Relaxed structures: Cmcm ScSi(111) on Fm-3m CaF2(110)

3 cells of ScSi(111) on 4 of CaF2(110), with [1-10] along [001]; the film is strained by +3.4% and −3.2% in the plane and +0.2% along its normal. The learned potential PET-MAD placed the film on the substrate, for up to three pairs of terminations. DFT then relaxed up to 6 Å on each side of the interface, with the rest of the substrate held and the rest of the film rigid, and the same atoms of each slab alone.

The interface (40 Ca, 80 F, 30 Sc and 30 Si atoms), relaxed in r2SCAN+rVV10:
180
Lattice="0 5.4269 0 -15.3495 0 0 0 0 44.8" pbc="T T F"
F -15.347 1.426 6.743
F -11.509 1.426 6.743
F -7.672 1.426 6.743
F -3.835 1.426 6.743
F -15.346 4 6.751
F -11.509 4 6.751
F -7.671 4 6.751
F -3.834 4 6.751
Ca -13.428 2.713 6.931
Ca -9.591 2.713 6.931
Ca -5.753 2.713 6.931
Ca -1.916 2.713 6.931
Ca -11.511 0 8.602
Ca -7.673 0 8.602
Ca -3.836 0 8.602
Ca 0.001 0 8.602
F -13.429 1.349 8.705
F -9.591 1.349 8.705
F -5.754 1.349 8.705
F -1.917 1.349 8.705
F -13.428 4.078 8.707
F -9.591 4.078 8.707
F -5.754 4.078 8.707
F -1.916 4.078 8.707
F -11.511 1.355 10.589
F -7.673 1.355 10.589
F -3.836 1.355 10.589
F 0.001 1.355 10.589
Ca -13.43 2.713 10.625
Ca -9.593 2.713 10.625
Ca -5.755 2.713 10.625
Ca -1.918 2.713 10.625
F -11.511 4.071 10.59
F -7.674 4.071 10.59
F -3.836 4.071 10.59
F 0.001 4.071 10.59
Ca -11.512 0 12.519
Ca -7.675 0 12.519
Ca -3.837 0 12.519
Ca 0 0 12.519
F -13.431 1.357 12.519
F -9.593 1.357 12.519
F -5.756 1.357 12.519
F -1.919 1.357 12.519
F -13.431 4.07 12.519
F -9.593 4.07 12.519
F -5.756 4.07 12.519
F -1.919 4.07 12.519
F -11.512 1.357 14.437
F -7.675 1.357 14.437
F -3.837 1.357 14.437
F 0 1.357 14.437
Ca -13.431 2.713 14.437
Ca -9.593 2.713 14.437
Ca -5.756 2.713 14.437
Ca -1.919 2.713 14.437
F -11.512 4.07 14.437
F -7.675 4.07 14.437
F -3.837 4.07 14.437
F 0 4.07 14.437
Ca -11.512 0 16.356
Ca -7.675 0 16.356
Ca -3.837 0 16.356
Ca 0 0 16.356
F -13.431 1.357 16.356
F -9.593 1.357 16.356
F -5.756 1.357 16.356
F -1.919 1.357 16.356
F -13.431 4.07 16.356
F -9.593 4.07 16.356
F -5.756 4.07 16.356
F -1.919 4.07 16.356
F -11.512 1.357 18.275
F -7.675 1.357 18.275
F -3.837 1.357 18.275
F 0 1.357 18.275
Ca -13.431 2.713 18.275
Ca -9.593 2.713 18.275
Ca -5.756 2.713 18.275
Ca -1.919 2.713 18.275
F -11.512 4.07 18.275
F -7.675 4.07 18.275
F -3.837 4.07 18.275
F 0 4.07 18.275
F -9.63 1.374 20.149
F -5.746 4.042 20.125
Ca -11.541 0.01 20.209
F -5.751 1.318 20.219
F -1.86 1.327 20.18
F -1.951 4.049 20.239
F -13.462 4.097 20.158
F -9.564 4.102 20.164
Ca -15.311 5.412 20.222
Ca -7.686 5.422 20.17
Ca -3.842 5.388 20.182
F -13.449 1.408 20.313
F -11.57 3.962 21.933
Ca -9.648 2.794 22.021
F -3.67 1.284 22.101
F -7.852 1.421 22.067
Ca -5.82 2.612 22.07
Ca -1.888 2.657 22.086
F -15.341 3.951 22.076
F -4.032 3.981 22.13
F -7.497 4.104 22.061
F -11.422 1.284 22.207
Ca -13.36 2.751 22.293
F -0.005 1.272 22.36
F -9.613 4.464 23.432
F -5.762 0.999 23.606
F -13.387 4.685 23.733
F -2.038 3.979 23.833
Ca -7.772 0.1 23.913
Ca -3.853 5.345 23.926
Ca -0.155 5.161 24.059
Ca -11.368 0.078 24.18
F -1.991 1.039 24.56
F -12.191 2.195 24.575
F -6.568 3.864 24.752
F -9.384 1.359 24.856
Si -14.857 2.267 26.502
Sc -12.181 2.573 26.603
Si -9.706 4.01 26.636
Sc -1.919 0.862 26.7
Si -4.539 0.279 26.754
Sc -6.95 4.161 26.761
Sc -9.164 1.296 27.073
Si -1.315 3.582 27.287
Si -6.432 1.521 27.386
Sc -14.317 5.024 27.425
Si -11.558 5.307 27.369
Sc -4.035 3.076 27.46
Si -7.256 0.092 29.194
Si -2.109 1.964 29.213
Si -12.369 3.785 29.175
Sc -14.774 2.34 29.305
Sc -9.666 4.104 29.343
Sc -4.535 0.459 29.418
Sc -11.722 1.17 29.924
Sc -6.585 2.924 29.916
Sc -1.463 4.778 29.912
Si -9.003 1.496 30.035
Si -3.857 3.319 30.122
Si -14.102 5.168 30.11
Si -4.688 1.782 31.787
Si -14.921 3.591 31.787
Si -9.804 5.4 31.787
Sc -7.058 0.322 31.944
Sc -1.941 2.131 31.944
Sc -12.174 3.94 31.944
Sc -14.267 1.014 32.544
Sc -9.15 2.824 32.544
Sc -4.034 4.632 32.544
Si -11.521 1.365 32.701
Si -6.404 3.174 32.701
Si -1.288 4.983 32.701
Si -7.191 1.625 34.372
Si -2.074 3.433 34.372
Si -12.307 5.242 34.372
Sc -9.584 0.183 34.55
Sc -4.467 1.992 34.55
Sc -14.7 3.801 34.55
Sc -1.41 0.862 35.138
Sc -11.643 2.671 35.138
Sc -6.527 4.48 35.138
Si -14.036 1.196 35.263
Si -8.919 3.005 35.263
Si -3.803 4.814 35.263
Sc -12.078 0.019 37.098
Si -9.727 1.54 37.086
Sc -6.962 1.828 37.098
Si -4.611 3.349 37.086
Sc -1.845 3.637 37.098
Si -14.844 5.158 37.086
Sc -3.959 0.667 37.627
Sc -14.192 2.476 37.627
Sc -9.076 4.285 37.627
Si -1.292 1.025 37.941
Si -11.525 2.834 37.941
Si -6.409 4.643 37.941

The strained slab of Cmcm ScSi(111) alone (30 Sc and 30 Si atoms), relaxed in r2SCAN+rVV10:
60
Lattice="0 5.4269 0 -15.3495 0 0 0 0 25.6" pbc="T T F"
Si -4.615 0.273 7.091
Si -14.848 2.082 7.091
Si -9.731 3.891 7.091
Sc -1.939 0.643 7.391
Sc -12.172 2.452 7.391
Sc -7.056 4.261 7.391
Sc -9.176 1.269 7.932
Si -6.423 1.569 7.913
Sc -4.059 3.078 7.932
Si -1.306 3.378 7.913
Sc -14.292 4.887 7.932
Si -11.539 5.187 7.913
Si -7.23 0.081 9.77
Si -2.114 1.89 9.77
Si -12.347 3.699 9.77
Sc -4.516 0.432 9.887
Sc -14.749 2.241 9.887
Sc -9.632 4.05 9.887
Sc -11.681 1.089 10.477
Sc -6.564 2.898 10.477
Sc -1.448 4.707 10.477
Si -8.967 1.477 10.653
Si -3.85 3.286 10.653
Si -14.083 5.095 10.653
Si -4.65 1.734 12.341
Si -14.883 3.543 12.341
Si -9.767 5.351 12.341
Sc -7.02 0.273 12.499
Sc -1.904 2.082 12.499
Sc -12.137 3.891 12.499
Sc -14.229 0.966 13.099
Sc -9.113 2.775 13.099
Sc -3.996 4.584 13.099
Si -11.483 1.316 13.256
Si -6.367 3.125 13.256
Si -1.25 4.934 13.256
Si -7.153 1.576 14.927
Si -2.037 3.385 14.927
Si -12.27 5.194 14.927
Sc -9.546 0.135 15.105
Sc -4.43 1.944 15.105
Sc -14.663 3.753 15.105
Sc -1.373 0.813 15.692
Sc -11.605 2.622 15.692
Sc -6.489 4.431 15.692
Si -13.998 1.147 15.817
Si -8.882 2.956 15.817
Si -3.765 4.765 15.817
Si -9.69 1.491 17.64
Si -4.573 3.3 17.64
Si -14.806 5.109 17.64
Sc -6.924 1.78 17.653
Sc -1.808 3.588 17.653
Sc -12.041 5.397 17.653
Sc -3.922 0.619 18.182
Sc -14.155 2.428 18.182
Sc -9.038 4.237 18.182
Si -1.255 0.976 18.496
Si -11.488 2.785 18.496
Si -6.371 4.594 18.496
